Relaxed structures from a DFT study of C at the coincidence interface of Cu(111) with Ta-terminated rock-salt TaN(111)

They can include metastable forms and reference structures, such as a clean host or a free molecule. Learned potentials proposed many of the starting structures, and made any amorphous part.

A periodic cell (CCu91N27Ta36), relaxed in r2SCAN with the first 31 atoms held:
155
Lattice="8.849 2.1896 0 -6.3207 6.5687 0 -0.1344 -0.0832 24.7872" pbc="T T T"
N 7.215 2.768 20.003
N 2.068 4.055 20.027
N 5.17 4.877 20.002
N -0.067 6.263 20.035
N 3.069 7.155 19.972
N 1.239 1.227 20.11
N 4.241 1.917 20.127
N -2.952 5.534 20.111
N -0.879 3.367 20.163
Ta 1.726 5.855 21.244
Ta 2.958 0.715 21.276
Ta 5.993 1.456 21.348
Ta 3.802 3.659 21.331
Ta 0.859 2.966 21.392
Ta -4.254 4.325 21.374
Ta -1.238 5.134 21.383
Ta -6.3 6.526 21.372
Ta -2.135 2.138 21.494
Cu 2.815 2.217 23.488
Cu 1.881 4.418 23.471
Cu -4.516 6.466 23.514
Cu 0.386 6.465 23.469
Cu 2.893 6.743 23.49
Cu -1.986 6.762 23.5
Cu 0.352 1.827 23.629
Cu 7.64 2.165 23.6
Cu 5.226 2.514 23.591
Cu -0.539 4.129 23.614
Cu -2.955 4.54 23.603
Cu 4.375 4.782 23.573
Cu -2.065 2.259 23.967
Cu 3.153 3.788 0.799
Cu -0.692 5.915 0.809
Cu 1.839 5.957 0.793
Cu 3.062 8.185 0.812
Cu 1.865 1.549 0.885
Cu 4.334 1.588 0.872
Cu 0.661 3.698 0.901
Cu -3.191 5.996 0.882
Cu 4.389 6.064 0.87
Cu 0.472 8.116 0.883
Cu -0.686 1.531 1.028
Cu -1.91 3.812 1.03
Cu 5.589 3.795 1.008
Cu 0.569 5.226 2.897
Cu 3.095 5.231 2.881
Cu -4.497 5.253 2.934
Cu -0.717 7.398 2.944
Cu 1.824 7.416 2.885
Cu 0.593 0.839 2.981
Cu 3.1 0.849 2.981
Cu -0.672 3.04 3
Cu 1.863 3.03 2.951
Cu 4.34 3.026 2.971
Cu 6.873 3.019 2.993
Cu -1.963 5.258 2.987
Cu 5.61 5.251 2.987
Cu -1.974 2.308 5.013
Cu 0.577 2.305 5.024
Cu 5.605 2.288 5.019
Cu 8.147 2.289 5
Cu -3.246 4.511 5.018
Cu -0.698 4.509 5.012
Cu 1.826 4.5 4.977
Cu 4.334 4.496 4.998
Cu -4.496 6.683 5.046
Cu 0.559 6.676 4.978
Cu 3.074 6.683 4.961
Cu 3.09 2.3 5.054
Cu -1.973 6.688 5.062
Cu -0.704 1.556 7.027
Cu -1.979 3.785 7.037
Cu 5.583 3.755 7.03
Cu 4.303 5.961 7.031
Cu 0.553 8.108 7.047
Cu 1.817 1.568 7.119
Cu 4.347 1.571 7.141
Cu 0.568 3.778 7.051
Cu 3.06 3.767 7.085
Cu 1.81 5.947 7.057
Cu -3.251 5.95 7.127
Cu -0.701 5.966 7.098
Cu 3.076 8.114 7.076
Cu -0.708 3.025 9.012
Cu 6.835 2.988 9
Cu 5.555 5.258 8.987
Cu 0.524 0.742 9.12
Cu 3.083 0.842 9.204
Cu 1.76 3.022 9.186
Cu 4.274 3.089 9.167
Cu -4.498 5.167 9.192
Cu 0.563 5.224 9.167
Cu 3.037 5.236 9.162
Cu -1.918 5.258 9.152
Cu 1.791 7.37 9.167
Cu -0.703 7.45 9.242
Cu -2.073 2.286 10.829
Cu 0.274 2.053 11.12
Cu 7.713 2.2 11.219
Cu -0.525 4.292 11.214
Cu -2.938 4.505 11.22
Cu -4.386 6.467 11.245
Cu 2.968 2.346 11.293
Cu 5.342 2.549 11.283
Cu 1.919 4.515 11.319
Cu 4.379 4.798 11.255
Cu -1.887 6.748 11.349
Cu 0.486 6.548 11.362
Cu 2.978 6.799 11.363
C 1.576 1.426 12.328
Ta -2.007 2.367 13.308
Ta 0.184 0.148 13.432
Ta 5.993 1.507 13.514
Ta 0.993 3.09 13.514
Ta -4.079 4.489 13.482
Ta -1.156 5.254 13.524
Ta 3.134 0.843 13.588
Ta 3.943 3.732 13.558
Ta 1.813 5.919 13.63
N -0.318 1.824 14.722
N 5.722 3.306 14.676
N 1.444 7.767 14.693
N -2.399 3.962 14.784
N 3.613 5.491 14.789
N -4.507 6.184 14.807
N 2.602 2.496 14.942
N 0.412 4.654 14.901
N -1.566 6.888 14.968
Ta 2.227 4.364 16.037
Ta 0.254 6.474 16.035
Ta 7.279 2.794 16.145
Ta 5.228 4.892 16.141
Ta 1.222 1.181 16.191
Ta 4.46 2.171 16.165
Ta -0.861 3.347 16.199
Ta -2.94 5.564 16.216
Ta 3.017 7.145 16.154
N 3.097 0.87 17.184
N 1.023 3.034 17.271
N -1.099 5.252 17.257
N 3.756 3.783 17.452
N -0.289 7.986 17.485
N -0.021 -0.035 17.631
N -4.232 4.325 17.567
N 1.733 5.874 17.56
N -2.113 2.156 17.664
Ta -0.278 1.84 18.716
Ta 2.556 2.354 18.7
Ta 5.394 3.094 18.713
Ta -2.373 4.015 18.71
Ta 0.347 4.531 18.707
Ta -4.465 6.218 18.663
Ta -1.753 6.793 18.698
Ta 3.38 5.323 18.887
Ta 1.25 7.532 18.913

A periodic cell (CCu90N27Ta36), relaxed in r2SCAN with the first 31 atoms held:
154
Lattice="8.849 2.1896 0 -6.3207 6.5687 0 -0.1344 -0.0832 24.7872" pbc="T T T"
N 7.215 2.768 20.003
N 2.068 4.055 20.027
N 5.17 4.877 20.002
N -0.067 6.263 20.035
N 3.069 7.155 19.972
N 1.239 1.227 20.11
N 4.241 1.917 20.127
N -2.952 5.534 20.111
N -0.879 3.367 20.163
Ta 1.726 5.855 21.244
Ta 2.958 0.715 21.276
Ta 5.993 1.456 21.348
Ta 3.802 3.659 21.331
Ta 0.859 2.966 21.392
Ta -4.254 4.325 21.374
Ta -1.238 5.134 21.383
Ta -6.3 6.526 21.372
Ta -2.135 2.138 21.494
Cu 2.815 2.217 23.488
Cu 1.881 4.418 23.471
Cu -4.516 6.466 23.514
Cu 0.386 6.465 23.469
Cu 2.893 6.743 23.49
Cu -1.986 6.762 23.5
Cu 0.352 1.827 23.629
Cu 7.64 2.165 23.6
Cu 5.226 2.514 23.591
Cu -0.539 4.129 23.614
Cu -2.955 4.54 23.603
Cu 4.375 4.782 23.573
Cu -2.065 2.259 23.967
Cu 3.1 3.793 0.818
Cu -0.74 5.916 0.811
Cu 1.789 5.964 0.8
Cu 3.017 8.191 0.821
Cu 1.817 1.557 0.903
Cu 4.281 1.592 0.874
Cu 0.607 3.704 0.925
Cu -3.241 5.996 0.894
Cu 4.336 6.065 0.879
Cu 0.421 8.124 0.879
Cu -0.73 1.536 1.048
Cu -1.966 3.811 1.044
Cu 5.539 3.803 1.006
Cu 0.486 5.238 2.917
Cu 3.007 5.242 2.897
Cu -0.803 7.408 2.948
Cu 1.737 7.429 2.898
Cu 0.51 0.846 3.016
Cu 3.014 0.857 3.004
Cu -0.753 3.048 3.027
Cu 1.777 3.038 2.982
Cu 4.256 3.034 2.981
Cu 6.79 3.028 3.003
Cu -4.582 5.263 2.951
Cu -2.044 5.267 3.002
Cu 5.524 5.257 3.001
Cu -2.085 2.315 5.032
Cu 5.488 2.298 5.033
Cu 8.027 2.299 5.032
Cu -3.357 4.527 5.033
Cu -0.812 4.521 5.039
Cu 1.709 4.514 5.005
Cu 4.214 4.51 5.011
Cu 0.434 6.695 5.002
Cu 2.953 6.704 4.978
Cu 0.46 2.313 5.067
Cu 2.97 2.314 5.089
Cu -4.612 6.695 5.095
Cu -2.093 6.704 5.089
Cu 5.44 3.761 7.036
Cu 4.151 5.996 7.027
Cu -0.853 1.553 7.076
Cu -2.119 3.788 7.053
Cu 0.425 3.789 7.085
Cu 2.912 3.795 7.125
Cu -0.864 5.978 7.127
Cu 1.652 5.983 7.072
Cu 0.393 8.136 7.104
Cu 2.921 8.142 7.126
Cu 1.668 1.59 7.188
Cu 4.196 1.596 7.175
Cu -3.396 5.966 7.176
Cu -0.866 3 9.037
Cu 5.351 5.271 8.957
Cu 6.633 3.038 9.104
Cu 0.364 0.786 9.22
Cu 4.1 3.117 9.201
Cu -4.673 5.221 9.247
Cu -2.135 5.201 9.198
Cu 0.403 5.263 9.152
Cu 2.858 5.305 9.165
Cu 1.605 7.44 9.229
Cu 2.931 0.861 9.269
Cu 1.593 3.049 9.266
Cu -0.892 7.439 9.273
Cu -2.338 2.473 10.892
Cu -0.668 4.345 11.097
Cu 4.141 4.846 11.201
Cu 0.248 2.091 11.296
Cu 7.607 2.353 11.321
Cu 5.191 2.509 11.307
Cu -2.084 6.59 11.347
Cu -4.563 6.652 11.318
Cu 2.785 2.338 11.39
Cu 1.724 4.524 11.359
Cu 0.345 6.622 11.392
Cu 2.825 6.912 11.374
C -2.288 4.084 12.115
Ta -3.935 4.563 13.223
Ta -1.833 2.363 13.354
Ta 0.236 0.161 13.47
Ta 3.949 3.722 13.538
Ta -1.076 5.232 13.548
Ta 3.132 0.869 13.57
Ta 6.036 1.526 13.553
Ta 1.061 3.06 13.558
Ta 1.874 5.939 13.641
N 5.744 3.368 14.65
N 3.715 5.57 14.635
N 1.506 7.772 14.706
N -0.274 1.819 14.808
N -2.38 3.98 14.824
N -4.444 6.142 14.774
N 2.646 2.487 14.945
N 0.492 4.636 14.956
N -1.59 6.882 14.951
Ta 2.358 4.335 16.015
Ta 0.233 6.496 15.989
Ta 4.485 2.181 16.132
Ta 7.268 2.78 16.145
Ta 5.164 4.92 16.123
Ta 3.089 7.119 16.124
Ta 1.28 1.176 16.197
Ta -2.942 5.564 16.223
Ta -0.817 3.365 16.254
N 3.139 0.881 17.2
N 1.071 3.047 17.265
N -1.08 5.27 17.261
N 3.775 3.743 17.5
N 1.739 5.867 17.501
N -0.291 7.968 17.472
N -0.015 -0.038 17.6
N -2.122 2.155 17.624
N -4.218 4.33 17.602
Ta -0.28 1.837 18.702
Ta 2.54 2.337 18.717
Ta 5.43 3.083 18.72
Ta -2.36 4 18.704
Ta 0.36 4.533 18.705
Ta -4.466 6.22 18.667
Ta -1.744 6.783 18.705
Ta 3.381 5.328 18.892
Ta 1.258 7.526 18.888

A slab (CCu91N27Ta36), relaxed in r2SCAN with the first 31 atoms held:
155
Lattice="8.849 2.1896 0 -6.3207 6.5687 0 0 0 35.55" pbc="T T F"
N 3.069 7.155 13.028
N 7.215 2.768 13.059
N 2.068 4.055 13.083
N 5.17 4.877 13.058
N -0.067 6.263 13.091
N 1.239 1.227 13.166
N 4.241 1.917 13.184
N -0.879 3.367 13.219
N -2.952 5.534 13.167
Ta 1.726 5.855 14.301
Ta -3.363 7.284 14.332
Ta 0.859 2.966 14.448
Ta 3.802 3.659 14.387
Ta -1.238 5.134 14.439
Ta 4.595 6.515 14.43
Ta -0.328 8.025 14.405
Ta 2.549 8.716 14.428
Ta 6.714 4.328 14.551
Cu 2.815 2.217 16.544
Cu 1.881 4.418 16.527
Cu 0.386 6.465 16.525
Cu 2.893 6.743 16.546
Cu 5.226 2.514 16.648
Cu 4.375 4.782 16.629
Cu -4.516 6.466 16.57
Cu -1.986 6.762 16.557
Cu 0.352 1.827 16.685
Cu 7.64 2.165 16.657
Cu -0.539 4.129 16.67
Cu -2.955 4.54 16.66
Cu -2.065 2.259 17.023
C 7.361 2.841 5.303
Ta 0.238 0.213 6.369
Ta 6.139 1.674 6.393
Ta -1.868 2.401 6.355
Ta -3.973 4.593 6.526
Ta 3.175 0.902 6.62
Ta -1.065 5.306 6.619
Ta 1.062 3.112 6.666
Ta 3.95 3.808 6.783
Ta 1.869 5.979 6.805
N 5.813 3.358 7.668
N 1.476 7.851 7.686
N -0.289 1.813 7.843
N -2.368 4.026 7.86
N 3.707 5.626 7.881
N -4.469 6.213 7.858
N 2.56 2.409 8.017
N 0.407 4.619 8.027
N -1.634 6.834 8.034
Ta 2.297 4.3 9.015
Ta 4.448 2.179 9.086
Ta 7.254 2.752 9.138
Ta 0.262 6.512 9.074
Ta 5.236 4.893 9.206
Ta 3.01 7.181 9.2
Ta 1.289 1.177 9.29
Ta -0.86 3.406 9.305
Ta -2.931 5.587 9.283
N 3.163 0.893 10.281
N 1.036 3.056 10.327
N -1.082 5.298 10.349
N 3.8 3.73 10.525
N 1.761 5.837 10.55
N -0.354 8.022 10.51
N 4.603 6.507 10.625
N 8.811 2.18 10.684
N 6.75 4.311 10.693
Ta -2.37 3.99 11.746
Ta -4.482 6.213 11.718
Ta -0.28 1.841 11.766
Ta 2.533 2.35 11.764
Ta 5.457 3.084 11.842
Ta 0.365 4.535 11.773
Ta -1.754 6.79 11.785
Ta 3.382 5.335 11.937
Ta 1.237 7.538 11.905
Cu 1.718 5.875 18.648
Cu 1.74 1.469 18.729
Cu 4.214 1.506 18.72
Cu 3.031 3.707 18.653
Cu -0.814 5.834 18.662
Cu -3.315 5.912 18.729
Cu 4.267 5.975 18.725
Cu 0.359 8.033 18.74
Cu 2.94 8.1 18.666
Cu 0.535 3.62 18.751
Cu -0.81 1.453 18.881
Cu -2.034 3.728 18.882
Cu 5.47 3.71 18.863
Cu 2.981 5.147 20.749
Cu 0.477 0.757 20.835
Cu 2.984 0.767 20.819
Cu 1.741 2.949 20.802
Cu 4.227 2.945 20.827
Cu 0.455 5.146 20.76
Cu -4.607 5.165 20.791
Cu -2.074 5.173 20.84
Cu -0.826 7.321 20.798
Cu 1.717 7.333 20.756
Cu 6.763 2.938 20.858
Cu -0.789 2.958 20.862
Cu 5.499 5.163 20.854
Cu 1.714 4.413 22.846
Cu 0.454 6.601 22.847
Cu 2.979 6.595 22.841
Cu -2.077 2.22 22.899
Cu 0.459 2.217 22.89
Cu 2.976 2.217 22.89
Cu 5.501 2.215 22.887
Cu 8.043 2.211 22.876
Cu -3.343 4.417 22.887
Cu -0.808 4.42 22.882
Cu 4.233 4.409 22.875
Cu -4.599 6.595 22.888
Cu -2.077 6.607 22.893
Cu -0.814 1.486 24.946
Cu -2.078 3.684 24.947
Cu 0.45 3.682 24.936
Cu 2.971 3.683 24.936
Cu 5.5 3.682 24.945
Cu -0.811 5.875 24.938
Cu 1.713 5.871 24.918
Cu 4.239 5.871 24.933
Cu 0.449 8.059 24.934
Cu 2.979 8.053 24.936
Cu 1.713 1.488 24.952
Cu 4.239 1.494 24.954
Cu -3.341 5.871 24.953
Cu 0.447 0.749 27.001
Cu 2.974 0.754 27.009
Cu -0.817 2.943 26.997
Cu 1.708 2.943 26.999
Cu 4.234 2.946 27.002
Cu 6.764 2.944 26.997
Cu -4.61 5.132 27
Cu -2.078 5.135 27.002
Cu 0.448 5.134 26.991
Cu 2.972 5.135 26.991
Cu 5.501 5.136 26.997
Cu -0.817 7.324 27
Cu 1.71 7.321 26.991
Cu -2.083 2.212 29.038
Cu 0.445 2.21 29.04
Cu 2.973 2.212 29.045
Cu 5.501 2.213 29.04
Cu 8.029 2.21 29.038
Cu -3.345 4.402 29.041
Cu -0.816 4.401 29.039
Cu 1.709 4.401 29.037
Cu 4.237 4.403 29.039
Cu -4.611 6.589 29.045
Cu -2.081 6.591 29.045
Cu 0.447 6.59 29.037
Cu 2.973 6.59 29.037

A slab (CCu91N27Ta36), relaxed in r2SCAN with the first 31 atoms held:
155
Lattice="8.849 2.1896 0 -6.3207 6.5687 0 0 0 35.55" pbc="T T F"
N 3.069 7.155 13.028
N 7.215 2.768 13.059
N 2.068 4.055 13.083
N 5.17 4.877 13.058
N -0.067 6.263 13.091
N 1.239 1.227 13.166
N 4.241 1.917 13.184
N -0.879 3.367 13.219
N -2.952 5.534 13.167
Ta 1.726 5.855 14.301
Ta -3.363 7.284 14.332
Ta 0.859 2.966 14.448
Ta 3.802 3.659 14.387
Ta -1.238 5.134 14.439
Ta 4.595 6.515 14.43
Ta -0.328 8.025 14.405
Ta 2.549 8.716 14.428
Ta 6.714 4.328 14.551
Cu 2.815 2.217 16.544
Cu 1.881 4.418 16.527
Cu 0.386 6.465 16.525
Cu 2.893 6.743 16.546
Cu 5.226 2.514 16.648
Cu 4.375 4.782 16.629
Cu -4.516 6.466 16.57
Cu -1.986 6.762 16.557
Cu 0.352 1.827 16.685
Cu 7.64 2.165 16.657
Cu -0.539 4.129 16.67
Cu -2.955 4.54 16.66
Cu -2.065 2.259 17.023
C -2.389 4.007 5.282
Ta -1.781 2.425 6.364
Ta -3.933 4.65 6.389
Ta -1.097 5.237 6.54
Ta 0.223 0.175 6.561
Ta 3.119 0.852 6.659
Ta 6.045 1.582 6.748
Ta 1 3.058 6.656
Ta 3.844 3.677 6.761
Ta 1.848 5.957 6.772
N 5.754 3.486 7.642
N 3.729 5.569 7.688
N 1.529 7.811 7.835
N -0.268 1.815 7.937
N -2.383 4.008 7.942
N -4.5 6.205 7.949
N 2.554 2.434 8.009
N 0.407 4.6 8.027
N -1.662 6.784 8.007
Ta 0.193 6.478 9.007
Ta 4.447 2.128 9.05
Ta 2.312 4.322 9.058
Ta 3.066 7.058 9.149
Ta 7.203 2.812 9.155
Ta 5.155 4.911 9.163
Ta -2.937 5.593 9.345
Ta 1.3 1.236 9.364
Ta -0.832 3.388 9.356
N 3.175 0.919 10.303
N 1.065 3.097 10.381
N -1.073 5.291 10.362
N 3.814 3.679 10.512
N 1.721 5.869 10.53
N -0.346 8.026 10.497
N 4.609 6.511 10.643
N 2.485 8.697 10.574
N 6.696 4.325 10.67
Ta -0.299 1.807 11.743
Ta -4.491 6.203 11.719
Ta 2.543 2.348 11.797
Ta -2.383 3.985 11.752
Ta 0.357 4.55 11.798
Ta -1.745 6.793 11.787
Ta 5.43 3.104 11.862
Ta 3.378 5.319 11.909
Ta 1.256 7.53 11.908
Cu 1.713 5.864 18.648
Cu 1.737 1.458 18.728
Cu 4.21 1.497 18.719
Cu 3.026 3.696 18.653
Cu -0.819 5.823 18.661
Cu -3.32 5.9 18.731
Cu 4.262 5.964 18.728
Cu 0.355 8.022 18.738
Cu 2.937 8.089 18.668
Cu 0.53 3.607 18.751
Cu -0.814 1.441 18.88
Cu -2.039 3.717 18.885
Cu 5.467 3.7 18.861
Cu 0.471 0.739 20.834
Cu 2.978 0.751 20.819
Cu 1.735 2.932 20.802
Cu 4.221 2.929 20.826
Cu -4.614 5.148 20.794
Cu 0.448 5.129 20.759
Cu 2.974 5.129 20.75
Cu -2.081 5.156 20.842
Cu -0.833 7.304 20.795
Cu 1.71 7.316 20.755
Cu -0.796 2.941 20.863
Cu 6.757 2.92 20.857
Cu 5.492 5.146 20.856
Cu 1.705 4.39 22.846
Cu 0.445 6.579 22.846
Cu 2.97 6.573 22.842
Cu -2.085 2.198 22.899
Cu 0.451 2.195 22.89
Cu 2.968 2.195 22.89
Cu 5.493 2.193 22.886
Cu 8.035 2.188 22.875
Cu -3.351 4.395 22.889
Cu -0.817 4.398 22.883
Cu 4.224 4.387 22.875
Cu -4.607 6.573 22.889
Cu -2.085 6.586 22.894
Cu -0.824 1.46 24.946
Cu -2.088 3.658 24.947
Cu 0.44 3.656 24.936
Cu 2.961 3.657 24.936
Cu 5.49 3.655 24.945
Cu -0.821 5.849 24.938
Cu 1.703 5.845 24.918
Cu 4.229 5.845 24.934
Cu 0.439 8.032 24.933
Cu 2.969 8.027 24.936
Cu 1.703 1.462 24.952
Cu 4.23 1.468 24.954
Cu -3.351 5.845 24.953
Cu 0.436 0.721 27
Cu -0.827 2.914 26.997
Cu 1.697 2.915 26.999
Cu 4.223 2.918 27.001
Cu 6.754 2.915 26.996
Cu -4.621 5.103 27
Cu -2.089 5.107 27.002
Cu 0.437 5.106 26.991
Cu 2.961 5.106 26.991
Cu 5.49 5.107 26.997
Cu -3.357 7.294 27.009
Cu -0.827 7.296 27
Cu 1.699 7.293 26.991
Cu -2.094 2.182 29.038
Cu 0.434 2.18 29.04
Cu 2.961 2.182 29.045
Cu 5.49 2.183 29.04
Cu 8.018 2.18 29.037
Cu -3.357 4.372 29.041
Cu -0.828 4.371 29.039
Cu 1.698 4.371 29.037
Cu 4.226 4.373 29.039
Cu -4.622 6.559 29.045
Cu -2.092 6.561 29.044
Cu 0.436 6.56 29.037
Cu 2.962 6.56 29.036

A slab (CCu91N27Ta36), relaxed in r2SCAN with the first 31 atoms held:
155
Lattice="8.849 2.1896 0 -6.3207 6.5687 0 0 0 35.55" pbc="T T F"
N 3.069 7.155 13.028
N 7.215 2.768 13.059
N 2.068 4.055 13.083
N 5.17 4.877 13.058
N -0.067 6.263 13.091
N 1.239 1.227 13.166
N 4.241 1.917 13.184
N -0.879 3.367 13.219
N -2.952 5.534 13.167
Ta 1.726 5.855 14.301
Ta -3.363 7.284 14.332
Ta 0.859 2.966 14.448
Ta 3.802 3.659 14.387
Ta -1.238 5.134 14.439
Ta 4.595 6.515 14.43
Ta -0.328 8.025 14.405
Ta 2.549 8.716 14.428
Ta 6.714 4.328 14.551
Cu 2.815 2.217 16.544
Cu 1.881 4.418 16.527
Cu 0.386 6.465 16.525
Cu 2.893 6.743 16.546
Cu 5.226 2.514 16.648
Cu 4.375 4.782 16.629
Cu -4.516 6.466 16.57
Cu -1.986 6.762 16.557
Cu 0.352 1.827 16.685
Cu 7.64 2.165 16.657
Cu -0.539 4.129 16.67
Cu -2.955 4.54 16.66
Cu -2.065 2.259 17.023
C 1.4 1.317 5.34
Ta 0.144 0.135 6.425
Ta 3.095 0.913 6.448
Ta 1.021 3.039 6.43
Ta 5.994 1.552 6.602
Ta -2.054 2.315 6.61
Ta -4.096 4.446 6.616
Ta -1.125 5.271 6.595
Ta 3.9 3.773 6.665
Ta 1.801 5.964 6.75
N -0.278 1.812 7.763
N 5.625 3.254 7.832
N -4.508 6.257 7.756
N 1.401 7.812 7.843
N 2.579 2.467 7.93
N -2.386 4.025 7.852
N 0.357 4.532 7.905
N 3.628 5.5 7.917
N -1.623 6.888 7.96
Ta 2.183 4.327 8.99
Ta 0.212 6.398 9.001
Ta 1.203 1.179 9.175
Ta 7.292 2.835 9.234
Ta 5.281 4.933 9.215
Ta -2.996 5.588 9.21
Ta 3.073 7.205 9.198
Ta 4.417 2.114 9.258
Ta -0.863 3.354 9.265
N 3.044 0.861 10.24
N 1.034 3.032 10.31
N -1.137 5.263 10.295
N 3.756 3.811 10.429
N 1.748 5.885 10.523
N -0.255 7.968 10.475
N 4.634 6.527 10.632
N 2.519 8.732 10.679
N 6.72 4.345 10.764
Ta 2.577 2.386 11.748
Ta 5.371 3.076 11.748
Ta 0.349 4.54 11.748
Ta -4.446 6.231 11.73
Ta -1.741 6.817 11.742
Ta -0.277 1.854 11.766
Ta -2.356 4.016 11.77
Ta 3.375 5.313 11.913
Ta 1.243 7.536 11.956
Cu 1.718 5.874 18.648
Cu 1.741 1.469 18.728
Cu 4.215 1.506 18.72
Cu 3.031 3.705 18.651
Cu -0.813 5.834 18.662
Cu -3.314 5.912 18.729
Cu 4.268 5.974 18.725
Cu 0.359 8.032 18.739
Cu 2.941 8.099 18.665
Cu 0.535 3.62 18.751
Cu -0.809 1.451 18.879
Cu -2.033 3.728 18.881
Cu 5.47 3.709 18.862
Cu 2.982 5.146 20.748
Cu 0.478 0.756 20.833
Cu 2.985 0.768 20.818
Cu 1.742 2.95 20.802
Cu 4.227 2.945 20.827
Cu 0.456 5.146 20.76
Cu -4.606 5.164 20.79
Cu -2.073 5.173 20.839
Cu -0.825 7.321 20.798
Cu 1.718 7.333 20.755
Cu 6.764 2.938 20.858
Cu -0.789 2.957 20.861
Cu 5.5 5.162 20.854
Cu 1.715 4.413 22.846
Cu 0.455 6.601 22.847
Cu 2.98 6.595 22.84
Cu -2.075 2.22 22.899
Cu 0.461 2.217 22.889
Cu 2.977 2.218 22.89
Cu 5.502 2.216 22.887
Cu 8.044 2.211 22.875
Cu -3.342 4.418 22.887
Cu -0.807 4.42 22.881
Cu 4.234 4.41 22.875
Cu -4.598 6.595 22.887
Cu -2.076 6.608 22.893
Cu -0.812 1.487 24.946
Cu -2.076 3.685 24.947
Cu 0.452 3.683 24.935
Cu 2.973 3.684 24.936
Cu 5.502 3.682 24.945
Cu -0.809 5.876 24.937
Cu 1.715 5.871 24.918
Cu 4.24 5.872 24.933
Cu 0.45 8.059 24.934
Cu 2.98 8.053 24.936
Cu 1.714 1.488 24.951
Cu 4.241 1.494 24.954
Cu -3.339 5.872 24.952
Cu 0.449 0.75 27
Cu 2.976 0.755 27.008
Cu -0.815 2.944 26.996
Cu 1.71 2.945 26.998
Cu 4.236 2.947 27.001
Cu 6.766 2.945 26.997
Cu -4.608 5.133 26.999
Cu -2.076 5.136 27.002
Cu 0.45 5.135 26.99
Cu 2.974 5.136 26.991
Cu 5.503 5.136 26.997
Cu -0.815 7.325 26.999
Cu 1.711 7.323 26.991
Cu -2.081 2.213 29.037
Cu 0.447 2.211 29.04
Cu 2.975 2.213 29.044
Cu 5.503 2.214 29.04
Cu 8.031 2.211 29.038
Cu -3.343 4.403 29.04
Cu -0.814 4.402 29.038
Cu 1.712 4.402 29.036
Cu 4.239 4.404 29.039
Cu -4.609 6.59 29.044
Cu -2.079 6.592 29.044
Cu 0.449 6.591 29.036
Cu 2.975 6.591 29.036
